Relaxed point defects in Ta6V7 (R-3m)

Each is one defect in a periodic cell, named by the atoms that it adds and removes. Nearby atoms may have rearranged, and its site needn't be the most stable one. Unless it was free, the lattice is the bulk crystal's, which may come from another functional.

One interstitial S atom (STa30V35), relaxed in r2SCAN with the lattice free:
66
Lattice="0.0459 2.8694 -9.3045 0.0136 -11.588 9.2703 -12.564 1.4652 -18.538" pbc="T T T"
V -12.488 2.837 -25.883
Ta -12.137 1.196 -23.675
Ta -12.498 -1.537 -21.971
Ta -9.955 2.866 -21.958
V -11.235 0.678 -20.669
V -7.497 1.438 -18.566
Ta -10.014 -0.002 -18.116
V -11.218 -2.227 -16.683
V -11.247 -6.57 -16.533
V -9.974 -4.414 -16.531
V -8.704 -2.2 -16.52
V -7.479 -0.015 -16.511
V -6.228 2.178 -16.476
Ta -12.514 -4.441 -15.241
Ta -9.957 0.003 -15.248
Ta -10 -5.873 -13.972
Ta -7.48 -1.448 -13.961
Ta -9.88 -3.004 -13.873
Ta -7.508 1.45 -13.902
Ta -5.002 0.06 -12.652
Ta -7.525 -4.372 -12.647
V -11.315 -6.572 -11.376
V -8.765 -6.557 -11.351
V -10.053 -4.362 -11.348
V -8.795 -2.172 -11.331
V -6.283 -2.143 -11.335
V -7.531 0.028 -11.331
Ta -10.021 -8.709 -9.801
Ta -7.537 -4.343 -9.762
Ta -5.021 0.038 -9.749
V -10.034 -5.803 -9.308
V -4.995 -5.807 -9.256
V -2.471 -1.446 -9.277
Ta -7.502 -7.254 -8.782
Ta -2.492 1.445 -8.793
Ta -5.013 -2.875 -8.728
V -1.165 -0.762 -7.336
V -8.76 -9.407 -7.242
V -4.955 -7.257 -7.214
V -6.269 -5.065 -7.21
V -3.711 -5.089 -7.2
V -2.47 -2.918 -7.194
V -3.746 -0.695 -7.192
Ta -7.494 -7.26 -5.907
Ta -4.998 -2.88 -5.886
Ta -2.461 -1.431 -4.673
Ta -4.994 -8.675 -4.63
Ta -5.069 -5.74 -4.644
Ta -2.48 -4.332 -4.649
S -1.147 0.651 -3.881
Ta -2.914 -6.983 -3.239
V -6.301 -9.407 -2.05
V -1.262 -5.065 -2.065
V -2.498 -2.837 -2.086
V -3.771 -9.375 -2.033
V -5.171 -7.189 -1.963
V -3.863 -4.915 -1.964
V -1.293 -0.752 -2.049
Ta 0.015 -2.924 -0.577
Ta -2.545 -7.214 -0.426
V -0.012 -0.017 -0.045
Ta 0.024 -5.845 0.443
V -1.247 -8.006 2.049
Ta -2.473 -10.147 3.366
Ta 0.028 -8.77 4.6
V 0.012 -10.121 7.228
